Relaxed structures from a DFT study of the Ga vacancy at the Ga core of the 30° Shockley partial in GaAs (F-43m)

They can include metastable forms and reference structures, such as a clean host or a free molecule. Learned potentials proposed many of the starting structures, and made any amorphous part.

The defect in the dipole's cell (As288Ga287, charge -3), relaxed in r2SCAN:
575
Lattice="21.4436 -19.6645 0.9696 20.3312 19.6645 -0.8532 0 0 16.0337" pbc="T T T"
As 12.492 9.407 -0.361
Ga 28.734 10.231 -0.282
As 17.196 6.13 -0.185
Ga 26.469 6.942 -0.19
As 19.491 9.396 -0.165
As 26.433 9.393 -0.199
Ga 14.822 10.229 -0.243
Ga 21.81 10.211 -0.153
As 14.842 12.693 -0.23
As 21.92 2.851 -0.061
Ga 17.254 3.674 -0.118
Ga 24.226 3.666 -0.079
As 24.161 6.121 -0.14
Ga 19.516 6.941 -0.147
As 21.812 12.667 -0.124
Ga 17.175 13.5 -0.146
Ga 24.127 13.489 -0.145
As 24.157 15.942 -0.074
As 17.232 15.956 -0.076
Ga 15.16 0.392 0.042
Ga 19.562 16.782 -0.033
As 12.896 -0.436 0.068
Ga 22.049 0.398 0.054
Ga 26.85 -2.864 0.248
Ga 12.953 -2.891 0.266
As 29.291 -6.937 0.408
As 31.624 -3.583 0.399
Ga 10.732 -6.253 0.471
Ga 31.616 -6.054 0.501
As 10.717 -3.846 0.473
As 8.401 -7 0.604
Ga 6.131 -2.874 0.738
Ga 33.973 -2.788 0.83
As 6.211 -0.41 0.928
Ga 3.953 0.418 0.966
As 41.144 -0.416 1.073
Ga 38.842 0.413 1.09
As 34.12 -0.341 1.194
As 4.224 2.874 1.205
Ga 6.592 3.665 1.287
As 6.639 6.133 1.376
Ga 34.468 3.727 1.474
As 34.519 6.176 1.526
Ga 8.985 6.925 1.55
Ga 11.326 10.256 1.617
As 11.416 2.795 1.676
As 32.161 3.001 1.656
As 13.687 6.123 1.718
Ga 29.911 7 1.676
As 29.894 9.439 1.703
Ga 13.73 3.659 1.791
As 27.626 6.132 1.808
Ga 16.012 6.944 1.801
As 15.998 9.404 1.774
As 22.966 9.389 1.848
Ga 18.324 10.217 1.834
Ga 25.277 10.207 1.814
As 25.268 12.656 1.843
As 18.439 2.856 1.911
As 25.39 2.856 1.934
Ga 20.75 3.668 1.93
Ga 27.695 3.672 1.855
As 20.686 6.123 1.867
Ga 22.999 6.935 1.863
As 18.336 12.674 1.859
Ga 20.659 13.492 1.887
As 9.513 -0.611 1.952
As 30.003 -0.412 2.001
As 20.705 15.947 1.96
Ga 23.025 16.779 1.952
As 16.298 -0.417 2.082
As 23.214 -0.422 2.076
Ga 11.702 0.359 2.05
Ga 18.589 0.404 2.059
Ga 25.509 0.402 2.053
As 18.705 -16.791 2.182
Ga 21.023 -15.965 2.163
As 21.099 -13.507 2.245
As 21.042 -3.688 2.195
Ga 16.404 -2.869 2.204
Ga 23.353 -2.874 2.203
Ga 16.487 -12.675 2.3
Ga 23.421 -12.689 2.262
As 16.5 -10.223 2.329
As 23.446 -10.231 2.29
Ga 18.807 -9.408 2.287
Ga 25.772 -9.417 2.338
As 18.788 -6.955 2.271
As 25.764 -6.961 2.312
Ga 14.157 -6.149 2.337
Ga 21.098 -6.14 2.259
As 14.112 -3.699 2.276
As 28.05 -3.681 2.296
Ga 30.374 -2.815 2.334
Ga 32.143 0.654 2.342
Ga 28.09 -6.134 2.384
As 30.448 -10.26 2.483
Ga 11.881 -9.438 2.456
As 11.869 -7.004 2.478
As 32.789 -6.933 2.537
Ga 9.554 -2.964 2.462
Ga 7.243 -6.191 2.629
Ga 35.129 -6.141 2.74
As 7.253 -3.755 2.695
As 35.179 -3.684 2.809
Ga 37.534 -2.887 2.913
Ga 7.53 0.383 2.929
As 2.805 -0.419 2.954
Ga 0.522 0.417 2.995
As 37.763 -0.433 3.11
Ga 35.481 0.372 3.157
As 7.786 2.83 3.297
As 35.607 2.856 3.434
Ga 33.381 6.991 3.549
Ga 10.164 3.587 3.603
As 10.161 6.075 3.588
As 12.494 9.405 3.648
Ga 31.09 3.845 3.686
As 31.052 6.261 3.687
Ga 12.49 6.929 3.696
Ga 28.741 10.231 3.729
As 14.934 2.848 3.837
As 17.193 6.128 3.824
Ga 26.472 6.947 3.815
As 19.49 9.396 3.842
As 26.437 9.398 3.81
Ga 14.826 10.22 3.768
As 14.847 12.681 3.786
As 21.925 2.853 3.95
As 28.846 2.861 3.865
Ga 17.251 3.67 3.893
Ga 24.23 3.668 3.93
As 24.165 6.124 3.87
Ga 19.514 6.94 3.862
Ga 21.809 10.213 3.854
As 21.814 12.669 3.883
Ga 17.179 13.49 3.869
Ga 24.13 13.492 3.862
As 17.234 15.945 3.948
As 24.168 15.947 3.932
Ga 28.926 0.381 4.038
Ga 19.564 16.775 3.982
As 12.811 -0.44 4.113
As 19.768 -0.415 4.074
As 26.639 -0.422 4.097
Ga 15.101 0.396 4.064
Ga 22.064 0.401 4.071
As 22.176 -16.785 4.158
Ga 17.567 -15.967 4.208
Ga 24.513 -15.962 4.181
As 17.575 -3.688 4.212
As 24.534 -3.692 4.231
Ga 19.876 -2.868 4.188
As 17.636 -13.506 4.287
As 24.583 -13.502 4.267
Ga 19.947 -12.687 4.258
Ga 26.92 -12.694 4.338
As 19.965 -10.229 4.288
Ga 15.347 -9.407 4.343
Ga 22.281 -9.413 4.291
As 15.326 -6.959 4.331
As 22.267 -6.958 4.272
Ga 17.628 -6.139 4.275
Ga 24.587 -6.145 4.301
Ga 12.944 -2.889 4.278
Ga 26.853 -2.868 4.266
As 13.049 -10.238 4.435
As 26.95 -10.229 4.356
As 29.297 -6.936 4.413
As 31.655 -3.585 4.413
Ga 29.286 -9.41 4.462
Ga 10.7 -6.169 4.484
Ga 31.629 -6.067 4.506
As 10.664 -3.725 4.489
As 8.396 -6.992 4.616
Ga 6.157 -2.897 4.741
Ga 34.039 -2.849 4.824
Ga 32.252 0.653 4.837
As 6.3 -0.433 4.893
Ga 4.014 0.412 4.954
As 41.159 -0.424 5.108
As 34.384 -0.431 5.204
Ga 38.878 0.415 5.152
As 4.234 2.872 5.208
Ga 6.596 3.67 5.287
As 6.642 6.136 5.38
Ga 34.516 3.754 5.462
As 34.539 6.193 5.533
As 32.236 2.974 5.642
Ga 8.987 6.923 5.558
Ga 11.327 10.252 5.626
As 11.394 2.797 5.683
As 13.681 6.116 5.73
Ga 29.912 7.005 5.719
As 29.895 9.441 5.726
Ga 13.721 3.649 5.804
As 27.626 6.136 5.819
Ga 16.009 6.938 5.811
As 15.998 9.397 5.786
Ga 18.324 10.211 5.844
Ga 25.276 10.205 5.824
As 18.442 2.858 5.92
As 25.391 2.855 5.947
Ga 20.752 3.67 5.94
Ga 27.69 3.679 5.855
As 20.685 6.124 5.876
Ga 22.999 6.936 5.872
As 22.964 9.39 5.857
As 18.34 12.667 5.872
As 25.265 12.654 5.855
Ga 20.662 13.489 5.896
As 30.269 -0.344 6.015
As 20.712 15.945 5.971
Ga 23.032 16.781 5.958
As 16.311 -0.419 6.068
As 23.223 -0.419 6.103
Ga 11.59 0.363 6.088
Ga 18.598 0.406 6.057
Ga 25.521 0.402 6.095
As 18.717 -16.786 6.196
Ga 21.033 -15.96 6.176
As 21.048 -3.684 6.207
Ga 16.405 -2.871 6.206
Ga 23.361 -2.871 6.218
As 21.103 -13.502 6.255
Ga 16.507 -12.666 6.308
Ga 23.425 -12.682 6.272
As 16.506 -10.216 6.339
As 23.452 -10.223 6.299
Ga 18.814 -9.403 6.298
Ga 25.78 -9.409 6.348
As 18.792 -6.951 6.283
As 25.778 -6.948 6.32
Ga 14.16 -6.153 6.34
Ga 21.102 -6.137 6.27
As 14.115 -3.703 6.278
As 28.081 -3.659 6.303
Ga 30.407 -2.783 6.338
Ga 11.885 -9.443 6.449
Ga 28.108 -6.121 6.391
As 30.449 -10.262 6.493
As 11.871 -7.009 6.452
As 32.789 -6.936 6.549
Ga 7.239 -6.195 6.645
Ga 9.537 -2.97 6.555
As 7.239 -3.76 6.724
Ga 35.133 -6.16 6.759
As 35.185 -3.704 6.838
Ga 37.534 -2.886 6.935
As 2.839 -0.418 6.943
As 9.569 -0.603 7.006
Ga 0.559 0.418 7.001
Ga 7.39 0.397 6.958
As 37.747 -0.427 7.156
Ga 35.478 0.448 7.215
As 7.761 2.833 7.306
As 35.617 2.899 7.449
Ga 10.153 3.577 7.619
As 10.155 6.068 7.6
Ga 33.389 6.987 7.565
Ga 31.103 3.738 7.683
As 31.082 6.185 7.693
Ga 12.485 6.928 7.705
As 12.491 9.405 7.659
Ga 28.735 10.229 7.745
As 14.941 2.845 7.845
As 17.194 6.131 7.834
Ga 26.468 6.939 7.831
As 26.433 9.391 7.819
Ga 14.826 10.215 7.779
As 14.849 12.675 7.804
As 28.836 2.884 7.881
Ga 17.251 3.675 7.9
Ga 24.232 3.668 7.945
As 24.161 6.122 7.88
Ga 19.514 6.942 7.871
As 19.489 9.397 7.854
Ga 21.808 10.213 7.864
As 21.811 12.668 7.895
Ga 17.181 13.488 7.878
Ga 24.125 13.49 7.873
As 24.155 15.943 7.945
Ga 29.058 0.442 8.015
As 21.925 2.852 7.959
As 17.242 15.943 7.961
Ga 19.572 16.776 7.993
As 12.892 -0.437 8.085
As 19.758 -0.414 8.088
As 26.75 -0.409 8.096
Ga 15.155 0.392 8.059
Ga 22.06 0.399 8.09
As 22.185 -16.784 8.169
Ga 17.593 -15.958 8.228
Ga 24.52 -15.961 8.188
As 17.569 -3.685 8.221
As 24.556 -3.679 8.24
Ga 19.872 -2.866 8.197
As 17.643 -13.499 8.3
As 24.586 -13.502 8.273
Ga 19.954 -12.681 8.27
Ga 26.923 -12.697 8.346
As 19.972 -10.224 8.298
Ga 22.289 -9.406 8.3
As 15.319 -6.959 8.341
As 22.278 -6.95 8.281
Ga 17.623 -6.137 8.285
Ga 24.599 -6.135 8.31
Ga 12.951 -2.891 8.282
Ga 26.885 -2.862 8.281
As 13.04 -10.233 8.445
As 26.951 -10.23 8.365
Ga 15.343 -9.409 8.354
As 29.294 -6.936 8.425
As 31.637 -3.594 8.428
Ga 29.284 -9.411 8.471
Ga 10.73 -6.252 8.488
Ga 31.626 -6.076 8.521
As 10.715 -3.846 8.49
As 8.4 -7.002 8.625
Ga 6.129 -2.872 8.756
Ga 34.005 -2.875 8.837
As 6.209 -0.409 8.947
Ga 3.95 0.419 8.989
As 41.19 -0.425 9.114
As 34.319 -0.431 9.19
Ga 38.909 0.417 9.169
As 4.222 2.875 9.224
Ga 6.59 3.665 9.304
As 6.638 6.133 9.394
Ga 34.549 3.742 9.516
As 34.538 6.187 9.552
Ga 8.984 6.925 9.567
Ga 11.324 10.258 9.636
Ga 32.263 0.649 9.738
As 11.414 2.794 9.693
As 32.228 3.04 9.736
As 13.685 6.123 9.736
Ga 29.925 6.976 9.722
As 29.9 9.421 9.724
Ga 13.728 3.659 9.808
As 27.631 6.132 9.829
Ga 16.011 6.944 9.822
As 15.997 9.403 9.8
Ga 25.276 10.207 9.831
As 18.437 2.857 9.927
Ga 20.748 3.67 9.947
Ga 27.697 3.676 9.91
As 20.683 6.124 9.884
Ga 22.997 6.937 9.882
As 22.965 9.39 9.865
Ga 18.323 10.215 9.855
As 18.336 12.672 9.887
As 25.268 12.656 9.86
Ga 20.658 13.49 9.908
As 9.511 -0.611 9.965
As 25.4 2.852 9.954
As 20.706 15.945 9.988
Ga 23.026 16.779 9.974
As 16.293 -0.417 10.098
As 23.265 -0.414 10.097
As 30.15 -0.393 10.137
Ga 11.699 0.359 10.067
Ga 18.583 0.405 10.074
Ga 25.584 0.401 10.102
As 18.722 -16.784 10.219
Ga 21.036 -15.959 10.189
As 21.053 -3.681 10.21
Ga 16.402 -2.869 10.221
Ga 23.367 -2.866 10.223
As 21.106 -13.501 10.266
Ga 16.506 -12.667 10.324
Ga 23.427 -12.683 10.281
As 16.507 -10.217 10.347
As 23.453 -10.224 10.308
Ga 18.814 -9.402 10.305
As 18.794 -6.95 10.288
As 25.777 -6.948 10.331
Ga 21.106 -6.134 10.276
As 14.111 -3.701 10.291
As 28.082 -3.662 10.326
Ga 25.779 -9.408 10.357
Ga 14.157 -6.151 10.353
Ga 28.105 -6.123 10.407
Ga 30.432 -2.845 10.408
As 30.447 -10.26 10.502
Ga 11.882 -9.442 10.473
As 11.869 -7.007 10.492
Ga 9.553 -2.963 10.478
As 32.783 -6.932 10.567
Ga 7.242 -6.189 10.646
As 7.252 -3.753 10.712
Ga 35.125 -6.144 10.766
As 35.166 -3.693 10.856
Ga 37.519 -2.887 10.936
Ga 7.53 0.384 10.946
As 2.813 -0.421 10.984
Ga 0.532 0.416 11.041
As 37.736 -0.43 11.135
Ga 35.45 0.386 11.332
As 7.786 2.831 11.314
As 35.61 2.876 11.504
Ga 10.164 3.588 11.62
As 10.161 6.076 11.605
Ga 33.38 6.989 11.583
As 31.074 6.197 11.711
Ga 12.489 6.932 11.713
As 12.492 9.409 11.667
Ga 28.743 10.228 11.745
As 17.192 6.127 11.842
Ga 26.472 6.947 11.839
As 26.437 9.398 11.824
Ga 14.822 10.229 11.791
As 14.838 12.692 11.816
As 14.933 2.848 11.853
As 28.848 2.868 11.908
Ga 17.25 3.67 11.909
Ga 24.229 3.668 11.949
Ga 31.124 3.76 11.876
As 24.164 6.124 11.884
Ga 19.513 6.94 11.88
As 19.49 9.396 11.862
Ga 21.809 10.212 11.873
As 21.815 12.668 11.902
Ga 17.171 13.499 11.89
Ga 24.131 13.491 11.88
As 21.924 2.853 11.961
As 24.171 15.945 11.951
As 17.219 15.954 11.975
Ga 19.551 16.777 12.004
As 12.808 -0.44 12.129
As 19.769 -0.415 12.081
As 26.761 -0.402 12.13
Ga 15.098 0.396 12.08
Ga 22.066 0.4 12.073
As 22.178 -16.785 12.185
Ga 17.566 -15.96 12.246
Ga 24.513 -15.961 12.203
As 17.575 -3.688 12.226
As 24.549 -3.681 12.246
Ga 19.876 -2.868 12.201
As 17.641 -13.501 12.314
As 24.583 -13.502 12.287
Ga 19.949 -12.682 12.28
As 19.969 -10.224 12.307
Ga 22.285 -9.407 12.308
As 15.326 -6.96 12.347
As 22.273 -6.951 12.289
Ga 17.628 -6.139 12.291
Ga 24.594 -6.136 12.319
Ga 12.943 -2.889 12.294
Ga 26.873 -2.854 12.302
Ga 29.095 0.422 12.253
Ga 26.919 -12.694 12.356
As 13.047 -10.239 12.45
As 26.949 -10.23 12.374
Ga 15.346 -9.408 12.362
As 29.293 -6.937 12.437
Ga 29.282 -9.409 12.48
Ga 10.7 -6.17 12.499
Ga 31.615 -6.048 12.535
As 10.664 -3.726 12.504
As 31.653 -3.58 12.48
As 8.396 -6.995 12.629
Ga 6.159 -2.896 12.759
Ga 34.027 -2.696 12.828
As 6.306 -0.433 12.913
Ga 4.022 0.412 12.978
As 41.127 -0.422 13.136
As 33.908 -0.257 13.065
Ga 38.828 0.404 13.196
As 4.237 2.872 13.227
Ga 6.598 3.671 13.305
As 6.643 6.137 13.397
Ga 34.375 3.751 13.511
As 34.526 6.192 13.56
Ga 8.987 6.926 13.576
Ga 11.325 10.262 13.644
As 32.226 2.677 13.698
As 11.396 2.797 13.7
As 13.681 6.117 13.746
Ga 29.923 6.993 13.733
As 29.897 9.433 13.733
Ga 13.722 3.65 13.821
As 27.627 6.138 13.834
Ga 16.008 6.94 13.829
As 15.997 9.401 13.804
Ga 25.277 10.205 13.839
As 18.441 2.856 13.934
Ga 27.682 3.681 13.902
As 20.686 6.123 13.891
Ga 22.999 6.935 13.887
As 22.965 9.388 13.873
Ga 18.323 10.214 13.861
As 18.338 12.67 13.888
As 25.266 12.653 13.871
Ga 20.66 13.49 13.913
As 25.383 2.851 13.958
Ga 20.751 3.669 13.953
As 20.709 15.945 13.986
Ga 23.03 16.78 13.975
As 16.31 -0.419 14.08
As 23.215 -0.422 14.096
Ga 11.593 0.363 14.106
Ga 18.597 0.404 14.066
Ga 25.514 0.393 14.081
As 18.707 -16.794 14.227
Ga 21.022 -15.964 14.2
As 21.044 -3.686 14.22
Ga 16.405 -2.871 14.221
Ga 23.356 -2.873 14.228
As 30.48 -0.247 14.172
As 21.098 -13.506 14.276
Ga 16.491 -12.668 14.33
Ga 23.42 -12.685 14.29
As 23.447 -10.228 14.316
Ga 18.809 -9.403 14.315
As 18.79 -6.952 14.298
As 25.771 -6.955 14.339
Ga 21.1 -6.138 14.285
As 14.115 -3.704 14.293
As 28.076 -3.666 14.328
As 16.503 -10.217 14.357
Ga 25.773 -9.412 14.366
Ga 14.16 -6.153 14.356
Ga 28.097 -6.119 14.412
Ga 30.365 -2.677 14.37
As 30.449 -10.26 14.51
Ga 11.882 -9.443 14.465
As 11.871 -7.008 14.467
As 32.781 -6.928 14.569
Ga 9.539 -2.971 14.572
Ga 7.241 -6.195 14.659
As 7.241 -3.761 14.74
Ga 35.11 -6.104 14.77
As 35.142 -3.642 14.845
Ga 37.49 -2.854 14.947
As 9.574 -0.604 15.027
As 2.834 -0.418 14.959
Ga 0.551 0.414 15.014
Ga 7.397 0.397 14.976
As 37.562 -0.39 15.145
Ga 35.193 0.441 15.104
As 7.764 2.834 15.323
As 35.561 2.888 15.456
Ga 10.155 3.578 15.636
Ga 31.12 3.712 15.599
As 10.157 6.07 15.616
Ga 33.361 6.991 15.578
As 31.065 6.172 15.709
Ga 12.486 6.93 15.721
Ga 28.962 0.379 15.929
As 14.943 2.844 15.861
As 28.833 2.859 15.889
As 19.75 -0.416 16.096
As 26.661 -0.419 16.102
As 22.184 -16.788 16.185
Ga 17.536 -15.972 16.239
Ga 24.519 -15.963 16.205
As 17.567 -3.686 16.237
Ga 19.869 -2.869 16.211
As 17.627 -13.51 16.317
As 24.585 -13.504 16.29
Ga 19.937 -12.69 16.286
As 19.963 -10.232 16.314
Ga 22.279 -9.415 16.317
As 22.266 -6.96 16.297
Ga 17.621 -6.138 16.301
Ga 24.585 -6.146 16.325
As 24.532 -3.693 16.255
Ga 26.922 -12.699 16.363
As 26.949 -10.233 16.381
Ga 15.338 -9.409 16.37
As 15.318 -6.959 16.358
As 13.034 -10.229 16.463
Ga 29.282 -9.409 16.487
